Relaxed crystal structures

Na2ZrSe3 (C2/m), relaxed in r2SCAN+rVV10:
{"group": "C2/m", "cell": {"a": 6.919, "b": 11.998, "c": 7.189, "beta": 108.9}, "sites": [["Na", "2a", 0, 0, 0], ["Na", "2d", 0, 0.5, 0.5], ["Na", "4g", 0, 0.3425, 0], ["Zr", "4h", 0, 0.1686, 0.5], ["Se", "4i", 0.2178, 0, 0.7251], ["Se", "8j", 0.2443, 0.1792, 0.2729]]}
